Relaxed structures: Hf3MnN

Films of Hf3MnN with (110) faces were cut to different thicknesses. Each has the bulk's composition, and bare surfaces. Indices refer to the conventional cell of the ordered crystal (Cmcm). The in-plane lattice was held at the bulk's, and all atoms relaxed.

The (110) surface of Hf3MnN (Cmcm), 6.2 Å film, spin-polarized, relaxed in r2SCAN (doubtful):
20
Lattice="8.4978 0 0 0 5.8345 0 0 0 18.3673" pbc="T T F"
Mn 6.373 2.153 6.446
Hf 0.524 0.925 6.686
Hf 3.725 0.925 6.686
Hf 2.124 4.233 7.51
N 0.039 4.979 7.686
N 4.21 4.979 7.686
Hf 6.373 5.544 7.88
Mn 2.124 1.839 8.365
Hf 4.76 3.028 8.68
Hf 7.987 3.028 8.68
Hf 0.511 0.076 9.687
Hf 3.738 0.076 9.687
Mn 6.373 1.265 10.003
Hf 2.124 3.395 10.487
N 4.288 3.96 10.681
N 8.459 3.96 10.681
Hf 6.373 4.705 10.857
Hf 4.773 2.179 11.681
Hf 7.973 2.179 11.681
Mn 2.124 0.952 11.922

The (110) surface of Hf3MnN (Cmcm), 6.2 Å film, spin-polarized, relaxed in PBEsol:
20
Lattice="8.4444 0 0 0 5.7901 0 0 0 18.3673" pbc="T T F"
Hf 0.471 0.942 6.69
Hf 3.751 0.942 6.69
Mn 6.333 2.06 6.662
Hf 2.111 4.227 7.511
N 0.028 4.944 7.682
N 4.194 4.944 7.682
Hf 6.333 5.514 7.913
Mn 2.111 1.817 8.319
Hf 4.737 2.999 8.67
Hf 7.93 2.999 8.67
Hf 0.515 0.081 9.697
Hf 3.707 0.081 9.697
Mn 6.333 1.263 10.048
Hf 2.111 3.357 10.454
N 4.25 3.927 10.686
N 8.417 3.927 10.686
Hf 6.333 4.643 10.856
Mn 2.111 1.02 11.706
Hf 4.694 2.138 11.677
Hf 7.973 2.138 11.677

The (110) surface of Hf3MnN (Cmcm), 9.3 Å film, spin-polarized, relaxed in r2SCAN (doubtful):
30
Lattice="8.4978 0 0 0 5.8345 0 0 0 21.4727" pbc="T T F"
Mn 6.373 2.179 6.52
Hf 0.515 0.965 6.667
Hf 3.734 0.965 6.667
Hf 2.124 4.252 7.444
N 0.047 4.978 7.63
N 4.201 4.978 7.63
Hf 6.373 5.466 7.732
Mn 2.124 1.858 8.349
Hf 4.728 3.078 8.711
Hf 8.018 3.078 8.711
Hf 0.493 0.083 9.636
Hf 3.756 0.083 9.636
Mn 6.373 1.258 9.835
Hf 2.124 3.382 10.548
N 0 4.014 10.736
N 4.249 4.014 10.736
Hf 6.373 4.646 10.925
Mn 2.124 0.936 11.638
Hf 4.742 2.111 11.837
Hf 8.005 2.111 11.837
Hf 0.479 4.951 12.762
Hf 3.769 4.951 12.762
Mn 6.373 0.336 13.124
Hf 2.124 2.562 13.74
N 4.296 3.051 13.843
N 8.45 3.051 13.843
Hf 6.373 3.777 14.029
Hf 4.764 1.229 14.806
Hf 7.983 1.229 14.806
Mn 2.124 0.015 14.953

The (110) surface of Hf3MnN (Cmcm), 9.3 Å film, spin-polarized, relaxed in PBEsol:
30
Lattice="8.4444 0 0 0 5.7901 0 0 0 21.4727" pbc="T T F"
Hf 0.475 0.967 6.693
Hf 3.747 0.967 6.693
Mn 6.333 2.041 6.721
Hf 2.111 4.219 7.472
N 0.043 4.943 7.665
N 4.179 4.943 7.665
Hf 6.333 5.481 7.833
Mn 2.111 1.846 8.338
Hf 4.727 3.012 8.738
Hf 7.939 3.012 8.738
Hf 0.508 0.096 9.665
Hf 3.714 0.096 9.665
Mn 6.333 1.218 9.894
Hf 2.111 3.326 10.533
N 0 3.984 10.736
N 4.222 3.984 10.736
Hf 6.333 4.641 10.94
Mn 2.111 0.959 11.578
Hf 4.73 2.082 11.808
Hf 7.937 2.082 11.808
Hf 0.505 4.955 12.735
Hf 3.717 4.955 12.735
Mn 6.333 0.331 13.135
Hf 2.111 2.487 13.64
N 4.266 3.024 13.808
N 8.401 3.024 13.808
Hf 6.333 3.749 14
Mn 2.111 0.137 14.751
Hf 4.697 1.21 14.779
Hf 7.969 1.21 14.779

The (110) surface of Hf3MnN (Cmcm), 12.4 Å film, spin-polarized, relaxed in r2SCAN (doubtful):
40
Lattice="8.4978 0 0 0 5.8345 0 0 0 24.5781" pbc="T T F"
Mn 6.373 2.143 6.451
Hf 0.509 0.912 6.617
Hf 3.74 0.912 6.617
Hf 2.124 4.224 7.427
N 0.04 4.946 7.598
N 4.209 4.946 7.598
Hf 6.373 5.464 7.765
Mn 2.124 1.81 8.299
Hf 4.735 3.021 8.655
Hf 8.012 3.021 8.655
Hf 0.486 0.063 9.605
Hf 3.763 0.063 9.605
Mn 6.373 1.236 9.957
Hf 2.124 3.374 10.477
N 0.008 3.986 10.691
N 4.241 3.986 10.691
Hf 6.373 4.537 10.789
Mn 2.124 0.924 11.659
Hf 4.688 2.155 11.881
Hf 8.059 2.155 11.881
Hf 0.439 4.963 12.697
Hf 3.81 4.963 12.697
Mn 6.373 0.36 12.919
Hf 2.124 2.581 13.789
N 4.257 3.132 13.887
N 8.489 3.132 13.887
Hf 6.373 3.745 14.101
Mn 2.124 0.048 14.621
Hf 4.735 1.221 14.973
Hf 8.012 1.221 14.973
Hf 0.486 4.097 15.923
Hf 3.763 4.097 15.923
Mn 6.373 5.308 16.279
Hf 2.124 1.655 16.813
N 4.289 2.172 16.98
N 8.458 2.172 16.98
Hf 6.373 2.894 17.152
Hf 4.758 0.372 17.961
Hf 7.989 0.372 17.961
Mn 2.124 4.975 18.127

The (110) surface of Hf3MnN (Cmcm), 12.4 Å film, spin-polarized, relaxed in PBEsol:
40
Lattice="8.4444 0 0 0 5.7901 0 0 0 24.5781" pbc="T T F"
Hf 0.48 0.962 6.691
Hf 3.742 0.962 6.691
Mn 6.333 2.06 6.701
Hf 2.111 4.216 7.468
N 0.043 4.946 7.665
N 4.179 4.946 7.665
Hf 6.333 5.493 7.84
Mn 2.111 1.849 8.331
Hf 4.73 3.004 8.744
Hf 7.936 3.004 8.744
Hf 0.504 0.104 9.659
Hf 3.719 0.104 9.659
Mn 6.333 1.23 9.915
Hf 2.111 3.338 10.522
N 0.001 3.984 10.725
N 4.222 3.984 10.725
Hf 6.333 4.64 10.904
Mn 2.111 0.959 11.571
Hf 4.718 2.098 11.85
Hf 7.948 2.098 11.85
Hf 0.496 4.966 12.728
Hf 3.726 4.966 12.728
Mn 6.333 0.315 13.007
Hf 2.111 2.424 13.674
N -0.001 3.08 13.853
N 4.223 3.08 13.853
Hf 6.333 3.726 14.056
Mn 2.111 0.044 14.664
Hf 4.726 1.17 14.919
Hf 7.941 1.17 14.919
Hf 0.508 4.06 15.834
Hf 3.714 4.06 15.834
Mn 6.333 5.215 16.247
Hf 2.111 1.571 16.738
N 4.265 2.118 16.914
N 8.402 2.118 16.914
Hf 6.333 2.848 17.11
Hf 4.702 0.311 17.887
Hf 7.964 0.311 17.887
Mn 2.111 5.004 17.877
